Relaxed structures from a DFT study of these cases:
- interstitial F in TiAlN2 (I41/amd); F takes a site of N and pushes that atom out
- a neutral Al vacancy in TiAlN2 (I41/amd); reconstructed, with one Ti atom moved from its own site to a site of Al
- F trapped at a vacancy of Al in TiAlN2 (I41/amd)
- a neutral N vacancy in TiAlN2 (I41/amd)
- F trapped at a vacancy of N in TiAlN2 (I41/amd)
- a neutral Ti vacancy in TiAlN2 (I41/amd); reconstructed, with one Al atom moved from its own site to a site of Ti
- F trapped at a vacancy of Ti in TiAlN2 (I41/amd)
- F migration by the interstitial mechanism in TiAlN2 (I41/amd); at rest F takes a site of N and pushes that atom out

They can include metastable forms, forms that only their symmetry keeps from distorting, and reference structures, such as a clean host or a free molecule. Many lattices were held, and may come from another functional. Learned potentials proposed many of the starting structures, and made any amorphous part.

A supercell (31 Al, 1 F, 64 N and 32 Ti atoms), relaxed in r2SCAN:
128
Lattice="-8.3154 -8.3154 0 8.3154 -8.3154 0 0 8.3154 8.3222" pbc="T T T"
Al 2.052 -14.577 -0.001
Ti 0.02 -12.464 0.007
Al -2.083 -10.396 0.011
Al 2.071 -10.384 0.003
Ti -4.148 -8.284 0.01
Ti 0.001 -8.316 0.002
Ti 4.214 -8.337 0
Al -2.067 -6.245 0.004
Al 2.078 -6.236 -0.001
Ti 4.143 -4.182 0.008
Ti -4.107 -4.111 0.006
N -2.076 -12.469 0.109
N 2.078 -12.485 0.101
N -6.232 -8.291 0.084
N -2.077 -8.303 0.112
N 2.073 -8.296 0.097
N 6.166 -7.98 0.068
N -2.075 -4.306 0.091
N 2.112 -4.215 0.094
F -1.542 -1.745 0.33
Ti -0.172 -2.096 1.829
N -2.077 -10.393 1.958
N 2.081 -10.392 2.008
Ti 4.213 -10.399 1.992
Al 6.196 -8.338 2.049
N -2.084 -6.253 2.007
N -6.249 -6.248 1.987
N 2.074 -6.235 1.999
N 6.227 -6.189 2.025
N 2.064 -2.081 2.02
Al 2.085 -12.465 2.075
Ti -4.126 -10.388 2.096
Ti -0.019 -10.394 2.078
Al -2.075 -8.289 2.083
Al 2.083 -8.323 2.076
Ti -4.168 -6.244 2.075
Ti 0.001 -6.233 2.088
Ti 4.148 -6.223 2.084
Ti 8.304 -6.236 2.078
Al 6.234 -4.17 2.089
Al -2.102 -4.134 2.062
Al 2.059 -4.119 2.071
N -0.066 -0.029 2.139
Al 2.037 -0.045 2.052
N -0.001 -12.482 2.181
N -4.159 -8.315 2.182
N -0.001 -8.307 2.183
N 4.161 -8.314 2.177
N -4.163 -4.163 2.178
N 4.156 -4.151 2.188
N -0.026 -4.146 2.154
N -2.167 -2.124 2.352
N 2.059 -0.005 4.046
Ti -2.078 -10.39 4.096
N -2.079 -8.315 4.068
N 2.079 -8.314 4.063
N -6.239 -4.163 4.058
N -2.081 -4.177 4.092
N 2.072 -4.155 4.062
N 6.237 -4.15 4.077
Al -0.004 -4.125 4.148
N -2.088 0.013 4.085
Al -0.024 -0.041 4.137
Al -4.153 -8.313 4.162
Al -0.011 -8.32 4.169
Ti -2.076 -6.218 4.157
Ti 2.072 -6.231 4.164
Al -4.16 -4.151 4.157
Al 4.165 -4.152 4.172
Al 8.306 -4.156 4.164
Ti -6.247 -2.078 4.18
Ti 2.093 -2.075 4.183
Al -4.151 -0.01 4.16
Ti -2.079 2.068 4.157
Ti 2.066 2.065 4.15
N 0.016 -10.395 4.251
N -4.164 -6.241 4.257
N -0.001 -6.235 4.263
N 4.155 -6.229 4.266
N -4.161 -2.08 4.264
Ti -2.078 -2.087 4.289
N -0.006 -2.081 4.261
N 4.142 -2.074 4.26
N -0.006 2.067 4.252
N -0.003 -8.328 6.146
N -4.154 -4.166 6.144
N 0.004 -4.157 6.148
N -4.158 0.013 6.148
N 0.001 0 6.142
N 4.153 -0.001 6.144
N 0.001 4.153 6.133
Ti -6.224 -4.156 6.23
Ti -2.074 -4.147 6.242
Ti 2.079 -4.148 6.243
N 4.164 -4.144 6.153
Al -4.16 -2.077 6.243
N 6.246 -2.075 6.168
Ti -6.231 -0.01 6.234
Ti 2.07 -0.008 6.229
Al -0.005 2.083 6.245
Al 4.157 2.078 6.245
N -2.08 -6.222 6.301
Al -0.004 -6.248 6.261
N 2.078 -6.236 6.334
N -6.145 -2.08 6.271
Al 0.02 -2.078 6.255
N 2.056 -2.077 6.329
Al 4.231 -2.073 6.294
Ti -2.077 -0.002 6.257
Ti 6.221 -0.026 6.304
Al -4.151 2.089 6.252
N -2.077 2.086 6.325
N 2.075 2.076 6.322
Ti -2.08 4.218 6.326
Al -0.037 6.218 6.26
N -2.082 -2.075 6.4
N 0.448 6.161 8.134
N 0.013 -6.242 8.232
N -4.139 -2.076 8.23
N 0.009 -2.076 8.226
N 4.025 -2.069 8.245
N -4.171 2.081 8.227
N 0.019 2.073 8.227
N 4.115 2.102 8.224
Al -2.068 -6.14 8.318
Al -6.085 -2.064 8.319
Ti 8.161 -0.172 8.3
Ti -0.026 4.212 8.3

A supercell (32 Al, 63 N and 32 Ti atoms), relaxed in r2SCAN:
127
Lattice="-8.3154 -8.3154 0 8.3154 -8.3154 0 0 8.3154 8.3222" pbc="T T T"
Ti 0.017 -12.472 0.007
Al 2.082 -10.39 0
Ti -8.303 -8.308 0
Ti -4.171 -8.321 0
Ti 0.013 -8.321 0
Ti 4.144 -8.308 0
Al -6.233 -6.239 0
Al 2.075 -6.239 0
Ti -4.163 -4.157 0.008
Ti 0.004 -4.157 0.008
Ti 4.14 -4.157 0.007
Al 2.074 -2.075 0
N -2.079 -12.472 0.093
N 2.093 -12.472 0.103
N -6.237 -8.315 0.107
N -2.079 -8.328 0.106
N 2.078 -8.315 0.107
N 6.236 -8.302 0.106
N 2.064 -4.157 0.103
N -2.079 -10.398 1.978
N 2.08 -10.396 1.977
N -6.235 -6.233 1.977
N -2.079 -6.227 1.964
N 2.076 -6.233 1.977
N 6.236 -6.231 1.978
N -2.079 -2.087 1.964
N 2.076 -2.081 1.977
Ti 0.003 -14.55 2.075
Al -2.079 -12.472 2.077
Ti 0.003 -10.395 2.075
Al -2.079 -8.333 2.082
Al 2.078 -8.315 2.084
Al 6.236 -8.296 2.082
Ti -4.153 -6.241 2.081
Ti -0.005 -6.241 2.08
Ti 4.154 -6.234 2.075
Al -6.235 -4.157 2.083
Al -2.079 -4.157 2.11
Al 2.076 -4.157 2.083
Ti -4.153 -2.073 2.081
Ti -0.006 -2.073 2.081
Ti 4.154 -2.079 2.075
Al 2.078 0.001 2.084
N 0 -12.472 2.183
N -4.156 -8.317 2.184
N -0.003 -8.317 2.184
N 4.159 -8.313 2.184
N -4.148 -4.157 2.177
N -0.011 -4.157 2.177
N 4.156 -4.157 2.183
N -0.003 0.003 2.184
N -2.079 -8.317 4.056
N 2.078 -8.315 4.057
N -6.233 -4.157 4.057
N -2.079 -4.157 4.061
N 2.074 -4.157 4.057
N 6.236 -4.157 4.061
N -2.079 0.003 4.056
N 2.078 0.001 4.057
Al -0.002 -8.316 4.162
Ti -2.079 -6.231 4.15
Ti 2.077 -6.238 4.163
Al -8.31 -4.157 4.163
Al -4.171 -4.157 4.164
Al 0.012 -4.157 4.164
Al 4.151 -4.157 4.163
Ti -6.236 -2.076 4.163
Ti -2.079 -2.083 4.15
Ti 2.077 -2.076 4.163
Ti 6.236 -2.086 4.173
Al -4.156 0.003 4.162
Al -0.002 0.003 4.162
Al 4.159 -0.001 4.162
Ti -2.079 2.088 4.173
Ti 2.08 2.078 4.163
N 0.001 -10.396 4.265
N -4.159 -6.234 4.264
N 0 -6.234 4.264
N 4.156 -6.233 4.265
N -4.159 -2.08 4.264
N 0 -2.08 4.264
N 4.156 -2.08 4.265
N 0.001 2.082 4.265
N -0.002 -8.312 6.137
N -4.156 -4.157 6.14
N -0.003 -4.157 6.14
N 4.168 -4.157 6.144
N -4.157 -0.002 6.137
N -0.002 -0.002 6.137
N 4.159 0.003 6.137
N -0.011 4.159 6.144
Ti -2.079 -8.312 6.237
Ti 2.078 -8.315 6.24
Al -4.159 -6.232 6.242
Al 0 -6.232 6.242
Ti -2.079 -4.157 6.226
Ti 6.236 -4.157 6.236
Al -4.159 -2.082 6.242
Al 0 -2.082 6.242
Al 4.159 -2.081 6.245
Ti -2.079 -0.003 6.237
Ti 2.079 0.001 6.24
Al -4.157 2.082 6.245
Al -0.002 2.082 6.245
Al -0.002 6.235 6.245
N -2.079 -6.236 6.342
N 2.083 -6.235 6.348
Ti 2.095 -4.157 6.258
N -6.242 -2.079 6.348
N -2.079 -2.078 6.342
N 2.083 -2.078 6.348
N 6.236 -2.062 6.331
N -2.079 2.063 6.331
N 2.074 2.08 6.348
Ti 2.062 4.158 6.258
N 0.004 -6.233 8.219
N -4.162 -2.081 8.219
N 0.004 -2.081 8.219
N 4.167 -2.078 8.222
N -4.149 2.079 8.222
N -0.01 2.08 8.222
N 4.153 2.082 8.219
N -0.01 6.237 8.222
Al -2.079 -6.23 8.32
Al -2.079 -2.084 8.32
Al 6.236 -2.009 8.309
Al -2.079 2.01 8.309

A supercell (32 Al, 1 F, 63 N and 32 Ti atoms), relaxed in r2SCAN:
128
Lattice="-8.3154 -8.3154 0 8.3154 -8.3154 0 0 8.3154 8.3222" pbc="T T T"
Al -2.079 -14.54 0
Ti 0.019 -12.473 0
Ti 4.022 -12.472 0.005
Al -6.223 -10.37 -0.001
Al -2.079 -10.405 0
Al 2.065 -10.37 -0.001
Al -6.251 -6.26 -0.001
Al 2.093 -6.26 -0.001
Ti 0.135 -4.157 0.005
Ti 4.138 -4.157 0
N -2.079 -12.472 0.098
N 2.065 -12.472 0.116
N -2.079 -8.36 0.109
N -6.237 -8.315 0.112
N 2.079 -8.315 0.112
N 6.236 -8.27 0.109
N 2.092 -4.157 0.116
F -2.08 -4.158 0.171
N -2.079 -6.19 1.932
N -2.079 -2.125 1.932
N -2.079 -10.4 1.979
N 2.081 -10.397 1.974
N -6.235 -6.233 1.974
N 2.077 -6.233 1.974
N 6.236 -6.229 1.979
N 2.077 -2.081 1.974
Al -2.079 -12.472 2.078
Al 2.061 -12.472 2.096
Ti 0.004 -10.394 2.082
Ti 4.156 -10.393 2.073
Al -2.079 -8.351 2.089
Al 2.079 -8.315 2.089
Al 6.236 -8.278 2.089
Ti -8.312 -6.235 2.083
Ti -4.16 -6.237 2.073
Ti 0.002 -6.237 2.073
Ti 4.154 -6.235 2.082
Al 2.097 -4.157 2.096
Ti 0.001 -2.078 2.073
Ti 4.154 -2.079 2.082
Al 2.079 0.001 2.089
N -0.001 -12.472 2.188
N -4.153 -8.315 2.183
N -0.005 -8.315 2.183
N 4.162 -8.315 2.183
N -4.125 -4.157 2.169
Al -2.079 -4.157 2.215
N -0.033 -4.157 2.169
N 4.158 -4.157 2.188
N -0.005 0.001 2.183
N -2.079 -8.311 4.046
N 6.236 -4.157 4.044
N -2.079 -0.003 4.046
N 2.079 -8.315 4.054
N -6.228 -4.157 4.056
N -2.079 -4.157 4.099
N 2.07 -4.157 4.056
N 2.079 0.001 4.054
Ti 2.081 -10.386 4.163
Al 0.004 -8.315 4.161
Al 4.153 -8.315 4.161
Ti -2.079 -6.249 4.165
Ti 2.076 -6.244 4.163
Al -8.287 -4.157 4.157
Al -4.177 -4.157 4.171
Al 0.019 -4.157 4.171
Al 4.129 -4.157 4.158
Ti -2.079 -2.065 4.165
Ti 2.077 -2.07 4.163
Ti 6.236 -2.073 4.175
Al 0.004 0.001 4.161
Al 4.153 0.001 4.161
Ti -2.079 2.074 4.175
Ti 2.081 2.071 4.163
N 0.002 -10.394 4.268
N -4.158 -6.235 4.264
N 0 -6.235 4.264
N 4.156 -6.235 4.268
N -4.158 -2.079 4.264
N 0 -2.079 4.264
N 4.156 -2.079 4.268
N 0.002 2.08 4.267
N -0.004 -8.312 6.134
N -4.149 -4.157 6.14
N -0.01 -4.157 6.14
N 4.174 -4.157 6.14
Ti 6.236 -4.157 6.087
N -4.154 -0.002 6.134
N -0.004 -0.002 6.134
N 4.162 0.003 6.134
N -0.016 4.158 6.14
Ti -2.079 -8.303 6.215
Ti 2.078 -8.315 6.24
Al -4.159 -6.232 6.24
Al 0.001 -6.232 6.24
Al 4.158 -6.231 6.243
Ti -2.079 -4.157 6.238
Al -4.159 -2.082 6.24
Al 0.001 -2.082 6.24
Al 4.158 -2.083 6.244
Ti -2.079 -0.011 6.215
Ti 2.079 0 6.24
Al 0 2.084 6.243
Al -0.001 6.233 6.243
N -2.079 -6.233 6.343
Ti 2.082 -4.157 6.266
N -2.079 -2.082 6.343
Ti 2.075 4.158 6.266
N 2.082 -6.235 6.354
N -6.24 -2.079 6.354
N 2.082 -2.079 6.354
N 6.236 -2.095 6.371
N -2.079 2.096 6.37
N 2.075 2.08 6.354
N 0.006 -6.234 8.219
N -4.164 -2.08 8.219
N 0.006 -2.08 8.219
N 4.185 -2.089 8.218
N -4.13 2.09 8.218
N -0.027 2.09 8.218
N 4.152 2.081 8.219
N -0.028 6.226 8.217
Al 6.236 -1.87 8.313
Ti -8.292 0.018 8.318
Ti -4.182 -0.016 8.319
Ti 0.024 -0.016 8.318
Ti 4.134 0.018 8.319
Al -2.079 1.872 8.313

A supercell (32 Al, 64 N and 31 Ti atoms), relaxed in r2SCAN:
127
Lattice="-8.3154 -8.3154 0 8.3154 -8.3154 0 0 8.3154 8.3222" pbc="T T T"
Ti -0.008 -12.455 0
Al -2.084 -10.408 0.002
Al 2.092 -10.376 0.006
Al 6.263 -10.298 0.043
Ti -4.14 -8.315 0.011
Ti -0.017 -8.315 0.003
Al -6.27 -6.27 0.007
Al 2.092 -6.254 0.006
Al 6.263 -6.331 0.043
Al -2.084 -6.222 0.002
Ti -0.008 -4.175 0
Al 2.045 -2.045 0.007
N 2.075 -12.473 0.092
N -2.076 -12.445 0.084
N -6.292 -8.315 0.062
N -2.085 -8.315 0.124
N 2.093 -8.315 0.077
Ti 4.233 -8.315 0.115
N -2.076 -4.185 0.084
N 2.075 -4.157 0.092
Al -0.051 0 0.096
N -2.081 -10.395 1.979
N 2.077 -10.405 1.984
N -6.234 -6.218 1.986
N -2.081 -6.235 1.979
N 2.077 -6.225 1.984
N 6.24 -6.103 1.992
N -2.076 -2.212 1.992
N 2.081 -2.097 1.987
Al -2.088 -12.456 2.078
Ti -4.166 -10.39 2.071
Ti 0.002 -10.397 2.064
Al -6.244 -8.315 2.066
Al -2.073 -8.315 2.081
Al 2.066 -8.315 2.081
Ti 4.216 -6.288 2.076
Ti -4.166 -6.24 2.071
Ti 0.003 -6.233 2.063
Al -6.229 -4.155 2.078
Al -2.088 -4.174 2.078
Al 2.086 -4.159 2.078
Ti -0.055 -2.059 2.118
Ti -4.099 -2.026 2.076
N 0.131 0.001 2.114
Ti -0.055 2.06 2.118
N 0.012 -12.475 2.178
N -4.172 -8.315 2.178
N 0.005 -8.315 2.183
N 4.034 -8.315 2.175
N -4.169 -4.161 2.178
N 0.012 -4.155 2.178
N 4.146 -4.153 2.178
N -2.08 -8.315 4.032
N 2.056 -8.315 4.074
Ti 6.235 -6.284 4.074
N -6.24 -4.156 4.069
N -2.077 -4.159 4.08
N 2.076 -4.159 4.069
N 6.238 -4.156 4.08
Ti -2.08 -2.031 4.074
Al -4.081 0 4.115
Al -0.074 0.001 4.095
N 2.094 0 4.072
Al -0.011 -12.457 4.16
Ti -2.081 -10.381 4.17
Al 0.015 -8.315 4.159
Ti -2.081 -6.249 4.17
Ti 2.083 -6.242 4.171
Al -4.148 -4.154 4.155
Al -0.011 -4.173 4.16
Al 4.167 -4.161 4.155
Ti -6.232 -2.072 4.171
Ti 2.076 -2.074 4.159
N -2.079 0.001 4.207
Al 4.135 0 4.152
Ti 2.076 2.075 4.159
N 0.003 -10.389 4.262
N -4.162 -6.238 4.261
N 0.003 -6.241 4.262
N 4.16 -6.239 4.255
N -4.155 -2.075 4.255
N -0.005 -2.066 4.253
N 4.153 -2.077 4.261
N -0.005 2.068 4.253
N -4.159 -4.16 6.142
N -0.001 -4.168 6.147
N 4.157 -4.154 6.142
N -4.165 0.001 6.148
N 0.007 0 6.138
N -0.001 4.169 6.147
Ti -2.086 -8.315 6.164
N 0.002 -8.315 6.169
Ti 2.112 -8.315 6.2
Ti 2.078 -4.16 6.246
Al -4.144 -2.076 6.238
Al -0.014 -2.073 6.234
Ti 2.051 0.001 6.217
N 4.161 0 6.152
Al -4.144 2.077 6.238
Al -0.014 2.074 6.234
Ti 2.078 4.16 6.246
Al -0.003 -10.36 6.264
Al -0.003 -6.27 6.264
N -2.079 -6.233 6.335
N 2.081 -6.238 6.339
Ti -2.079 -4.181 6.263
Ti 6.237 -4.133 6.263
N -6.235 -2.076 6.339
N -2.079 -2.077 6.334
N 2.077 -2.078 6.342
Al 4.159 -2.061 6.253
N 6.236 -2.081 6.335
Ti -2.073 0 6.306
N -2.079 2.078 6.334
N 2.077 2.079 6.342
Al 4.159 2.062 6.253
N -0.007 -6.309 8.246
N -4.16 -2.08 8.221
N 0 -2.081 8.217
N 4.168 -2.072 8.233
N 6.276 0.001 8.249
N -4.161 2.081 8.221
N 0 2.082 8.216
N 4.168 2.073 8.232
N -0.007 6.31 8.247
Ti -4.153 -4.158 8.318
Ti -4.153 4.159 8.318

A supercell (32 Al, 1 F, 64 N and 31 Ti atoms), relaxed in r2SCAN:
128
Lattice="-8.3154 -8.3154 0 8.3154 -8.3154 0 0 8.3154 8.3222" pbc="T T T"
Ti 0.009 -12.446 0.006
Al 2.129 -10.341 0.029
Ti -4.139 -8.315 0.013
Al -6.267 -6.263 0.008
Al 2.106 -6.282 0.01
Al 6.289 -6.293 0.019
Ti -4.144 -4.157 0.002
Al 2.049 -2.052 0.006
Al -2.01 -2.01 0.028
N -2.071 -12.455 0.074
N 2.089 -12.461 0.093
N -6.292 -8.316 0.06
N -2.088 -8.315 0.122
N 2.096 -8.312 0.059
N -2.067 -4.209 0.057
N 2.081 -4.157 0.081
Al -0.035 0.004 0.075
Ti 4.367 -8.296 0.259
F 5.717 -8.638 1.767
N -2.081 -10.404 1.968
N 2.075 -10.417 1.997
N -6.235 -6.215 1.985
N -2.083 -6.241 1.972
N 2.049 -6.18 1.988
N 6.238 -6.086 1.991
N -2.003 -2.41 2.008
N 2.085 -2.103 1.988
Ti -4.162 -10.389 2.074
Ti -0.01 -10.423 2.057
Al -2.071 -8.312 2.071
Al 1.93 -8.328 2.081
Ti 4.193 -6.291 2.1
Ti -4.181 -6.248 2.069
Ti 0.014 -6.212 2.059
Al -2.096 -4.252 2.079
Al 2.086 -4.16 2.078
Al -6.204 -4.129 2.078
Al 6.221 -4.147 2.074
Ti -0.055 -2.083 2.115
Ti -3.993 -1.906 2.1
N 0.139 -0.006 2.107
Al 2.069 -0.01 2.064
Ti -0.051 2.058 2.112
N 0.013 -12.482 2.176
N -4.176 -8.317 2.174
N -0.018 -8.317 2.175
N 0.045 -4.174 2.179
N 4.141 -4.152 2.175
N -4.168 -4.149 2.171
N 3.715 -8.242 2.265
N -2.076 -8.319 4.005
Ti -2.082 -10.393 4.145
N 1.99 -8.313 4.128
Ti 6.238 -6.29 4.078
N -6.237 -4.156 4.071
N -2.075 -4.172 4.1
N 2.082 -4.155 4.083
N 6.237 -4.162 4.079
Al -4.154 -4.145 4.143
Ti -2.063 -2.057 4.098
Al -4.114 0.02 4.141
Al -0.076 -0.005 4.089
N 2.097 0 4.072
Al 4.135 0.001 4.145
Al -0.005 -12.463 4.156
Ti 2.075 -10.383 4.17
Al 0.001 -8.316 4.165
Ti -6.236 -6.243 4.152
Ti -2.084 -6.243 4.16
Ti 2.068 -6.237 4.175
Al 0.002 -4.173 4.163
Al 4.163 -4.161 4.159
Ti 2.089 -2.072 4.166
N -2.087 -0.002 4.239
N -0.005 2.061 4.249
N 0.002 -10.404 4.254
N -4.161 -6.235 4.254
N -0.002 -6.229 4.259
N 4.156 -6.23 4.27
N -4.155 -2.066 4.256
N 0.005 -2.07 4.257
N 4.157 -2.078 4.26
Ti -2.092 -8.303 6.123
N -4.157 -4.16 6.141
N 0.017 -0.004 6.139
N 4.166 0.004 6.143
N 0.003 4.159 6.143
N 0.01 -8.313 6.15
Ti 2.095 -8.316 6.209
N 0.007 -4.16 6.151
N 4.164 -4.144 6.153
Al -4.147 -2.072 6.237
Al -0.003 -2.074 6.24
N -4.174 0.002 6.155
Ti 2.062 -0.002 6.223
Al -4.149 2.077 6.242
Al -0.006 2.069 6.231
Ti 2.084 4.157 6.245
Al -0.008 -10.363 6.254
Al 0.002 -6.263 6.258
N -2.077 -6.22 6.307
N 2.082 -6.232 6.34
Ti -2.078 -4.177 6.251
Ti 2.091 -4.146 6.259
N -6.235 -2.078 6.335
N -2.079 -2.078 6.337
N 6.246 -2.088 6.312
Al 4.182 -2.039 6.268
Ti -2.076 -0.003 6.306
Al 4.162 2.049 6.257
N -2.079 2.072 6.328
N 2.087 2.076 6.34
Ti -2.076 4.171 6.252
N 2.099 -2.072 6.356
N 6.365 0.035 8.051
N 0.007 -6.295 8.24
N -4.162 -2.084 8.221
N 0.002 -2.078 8.216
N -4.162 2.087 8.223
N 0.003 2.073 8.211
N 0 6.302 8.24
Ti -4.157 -4.16 8.315
Al -2.088 -2.102 8.319
N 4.226 -2.046 8.266
Ti -0.035 -0.006 8.313
Al -2.082 2.088 8.313
N 4.188 2.064 8.25
Ti 0.006 4.128 8.32

A supercell (32 Al, 1 F, 64 N and 31 Ti atoms), relaxed in r2SCAN:
128
Lattice="-8.3154 -8.3154 0 8.3154 -8.3154 0 0 8.3154 8.3222" pbc="T T T"
Al 2.04 -14.58 0.008
Ti -0.012 -12.452 0.005
Al -2.086 -10.413 0.011
Al 2.097 -10.382 0.016
Al 6.277 -10.318 0.017
Ti -4.152 -8.317 0.028
Ti -0.016 -8.321 0.009
Al 2.086 -6.243 0
N -2.078 -4.258 0.03
Al 2.05 -2.053 0.001
N 2.073 -12.473 0.089
N -2.078 -12.447 0.087
N -6.295 -8.317 0.062
N 2.077 -8.314 0.054
Ti 4.207 -8.298 0.097
Al 6.259 -6.338 0.051
N 2.077 -4.153 0.077
Al -0.055 0 0.095
N -2.091 -8.312 0.156
N -1.998 -2.532 1.888
N -2.083 -10.401 1.983
N 2.085 -10.407 1.989
N -2.085 -6.259 1.988
N -6.241 -6.216 1.987
N 2.057 -6.195 1.981
N 6.229 -6.101 2.005
N 2.084 -2.104 1.987
Al 2.108 -12.444 2.077
Ti -4.163 -10.39 2.074
Ti -0.009 -10.41 2.066
Ti 4.329 -10.244 2.054
Al -2.073 -8.312 2.091
Al 1.985 -8.326 2.078
Ti -4.198 -6.253 2.076
Ti 4.183 -6.29 2.072
Ti 0.025 -6.225 2.065
Al -2.105 -4.314 2.075
Al 2.084 -4.159 2.076
Al 6.219 -4.146 2.082
Ti -0.057 -2.09 2.085
N 0.148 0 2.116
Al 2.068 -0.013 2.069
Ti -0.046 2.057 2.119
N 0.01 -12.478 2.18
N -4.183 -8.318 2.189
N -0.002 -8.318 2.191
N 3.828 -8.245 2.157
N -4.181 -4.163 2.164
N 0.06 -4.186 2.175
N 4.139 -4.152 2.178
F -2.407 -0.541 2.4
Ti -2.065 -1.913 3.908
N -2.082 -8.317 4.035
N 2.03 -8.306 4.103
Al 4.188 -8.274 4.128
Ti 6.24 -6.286 4.076
N 2.075 -4.154 4.079
N 6.235 -4.158 4.09
N -6.23 -4.144 4.067
Al -4.115 -4.12 4.133
N -2.076 -4.145 4.099
Al -0.031 0.02 4.12
N 2.086 0.004 4.08
Al -0.011 -12.458 4.16
Ti -2.083 -10.373 4.163
Ti 2.08 -10.384 4.167
Al 0.012 -8.313 4.171
Ti -2.087 -6.271 4.184
Ti -6.233 -6.224 4.153
Ti 2.066 -6.227 4.175
Al -0.04 -4.161 4.156
Al 4.165 -4.161 4.157
Ti 2.074 -2.083 4.163
N -4.132 -2.017 4.221
N -0.015 -2.046 4.228
Al 4.122 -0.003 4.159
N 0.008 -10.391 4.261
N -4.16 -6.236 4.26
N -0.007 -6.238 4.267
N 4.154 -6.236 4.258
N 4.147 -2.078 4.263
N 0.003 2.08 4.257
N -2.04 0.089 4.428
N -0.004 -4.16 6.147
N 4.155 -4.155 6.146
N -4.155 -4.14 6.128
N 0.003 4.17 6.145
Ti -2.089 -8.316 6.164
N -0.004 -8.315 6.175
Ti 2.1 -8.316 6.213
Ti 2.071 -4.154 6.244
Ti -6.225 -4.143 6.23
Al -4.117 -2.056 6.221
Al -0.034 -2.071 6.227
N -4.175 0.009 6.169
N 0.019 0.001 6.165
Ti 2.05 -0.002 6.228
N 4.158 0 6.15
Al -4.149 2.073 6.245
Al -0.008 2.078 6.237
Al 4.154 2.07 6.247
Al -0.002 -10.365 6.258
Al -0.007 -6.264 6.267
N -2.084 -6.224 6.335
N 2.071 -6.235 6.341
Ti -2.082 -4.175 6.265
N -6.225 -2.071 6.328
N -2.076 -2.073 6.34
N 2.074 -2.077 6.342
Al 4.16 -2.063 6.254
N 6.236 -2.091 6.328
N -2.079 2.083 6.343
N 2.082 2.084 6.336
Ti -2.08 4.174 6.265
Ti -2.064 -0.002 6.368
N -0.014 -6.309 8.249
N -4.162 -2.079 8.222
N -0.001 -2.083 8.221
N 4.174 -2.073 8.23
N 6.271 -0.006 8.223
N -4.176 2.078 8.228
N 0.009 2.075 8.218
N 4.163 2.082 8.228
N 0.002 6.304 8.231
Ti -4.152 -4.149 8.311
Al -2.087 2.077 8.32
Ti -0.004 4.125 8.317
Ti -4.15 4.151 8.317

A supercell (32 Al, 1 F, 64 N and 31 Ti atoms), relaxed in r2SCAN:
128
Lattice="-8.3154 -8.3154 0 8.3154 -8.3154 0 0 8.3154 8.3222" pbc="T T T"
Ti -4.148 -12.475 0.007
Al -2.081 -10.416 0.011
Al 2.092 -10.385 0.001
Al 6.238 -10.327 0.015
N -6.264 -8.314 0.032
Ti -4.14 -8.321 0.012
Ti -0.004 -8.32 0.022
Al -6.261 -6.261 0
Al 2.098 -6.251 0.008
N -2.077 -4.257 0.029
Al 2.045 -2.052 0.019
N 2.074 -12.473 0.078
N -2.073 -12.45 0.087
N 2.1 -8.319 0.079
Ti 4.237 -8.315 0.114
Al 6.271 -6.338 0.051
N 2.078 -4.157 0.091
Al -0.017 0.018 0.054
N -2.079 -8.314 0.157
N -2.155 -2.533 1.889
N -2.076 -10.403 1.982
N 2.076 -10.414 1.985
N -2.075 -6.26 1.988
N -6.213 -6.19 1.984
N 2.085 -6.227 1.984
N 6.254 -6.107 2.005
N 2.073 -2.095 1.992
Al -2.07 -12.466 2.082
Ti -0.001 -10.391 2.067
Al -6.151 -8.331 2.061
Al -2.076 -8.312 2.091
Al 2.077 -8.331 2.084
Ti 0.035 -6.256 2.072
Ti 4.21 -6.286 2.078
Ti -4.188 -6.227 2.075
Al -2.069 -4.316 2.076
Al -6.232 -4.155 2.077
Al 2.057 -4.131 2.077
Ti -4.096 -2.061 2.052
Ti 4.167 -2.097 2.078
Ti -0.184 -1.946 2.091
N 0.332 0.073 2.078
Ti -0.018 2.042 2.115
N 0.02 -12.477 2.175
N -4.162 -8.321 2.186
N 0.017 -8.318 2.195
N 4.025 -8.324 2.177
N -4.212 -4.193 2.175
N 0.024 -4.152 2.162
N 4.15 -4.158 2.182
F -1.716 -0.555 2.418
Ti -2.093 -1.926 3.916
N -2.075 -8.319 4.035
N 2.065 -8.312 4.083
Al 4.195 -8.296 4.138
Ti 6.232 -6.29 4.075
N -6.238 -4.154 4.079
N 6.243 -4.16 4.089
N -2.077 -4.147 4.1
Al -0.041 -4.145 4.135
N 2.066 -4.147 4.065
Al -0.021 0.039 4.124
N 2.114 0.008 4.095
Al -0.007 -12.459 4.161
Ti -2.08 -10.373 4.163
Al 0.028 -8.321 4.167
Ti -2.075 -6.274 4.186
Ti -6.224 -6.226 4.162
Ti 2.077 -6.228 4.164
Al 4.168 -4.165 4.155
Al -4.12 -4.142 4.152
Ti -6.231 -2.082 4.179
N -4.148 -2.06 4.237
Ti 2.081 -2.071 4.154
N -0.026 -2.008 4.216
Al 4.137 0.001 4.164
N 0.009 -10.391 4.265
N -4.152 -6.238 4.267
N 0.002 -6.24 4.261
N 4.154 -6.23 4.259
N 4.147 -2.078 4.261
N 0.002 2.07 4.257
N -2.124 0.087 4.429
N -4.154 -4.155 6.144
N -0.003 -4.15 6.13
N 4.154 -4.155 6.14
Ti -2.087 -8.317 6.164
N 0.007 -8.316 6.177
Ti -6.232 -4.15 6.245
Ti 2.064 -4.149 6.229
Al -4.122 -2.08 6.233
Al -0.038 -2.055 6.218
Al 4.159 -2.071 6.248
Ti -6.197 -0.005 6.208
N -4.176 0 6.175
N 0.017 0.007 6.16
Ti 2.064 -0.002 6.23
N 4.167 -0.002 6.157
Al -4.149 2.083 6.24
Al -0.008 2.067 6.241
N 0.002 4.168 6.15
Al -0.005 -10.363 6.264
Al 0.005 -6.263 6.255
N -2.073 -6.226 6.337
N 2.078 -6.233 6.332
Ti -2.072 -4.179 6.266
N -6.233 -2.077 6.342
N -2.078 -2.076 6.34
N 2.066 -2.074 6.331
N 6.237 -2.093 6.328
N -2.076 2.081 6.344
N 2.086 2.08 6.346
Al 4.163 2.069 6.257
Ti -2.075 4.172 6.264
Ti -2.079 -0.003 6.368
N 0.001 -6.3 8.237
N -4.157 -2.084 8.228
N 0.003 -2.084 8.217
N 4.158 -2.078 8.215
N 6.282 -0.008 8.229
N -4.168 2.071 8.223
N 0.016 2.08 8.225
N 4.177 2.069 8.236
N -0.015 6.311 8.248
Ti -0.006 -4.131 8.307
Al -2.081 2.077 8.321
Ti -4.156 4.143 8.316
Ti -0.01 4.128 8.314
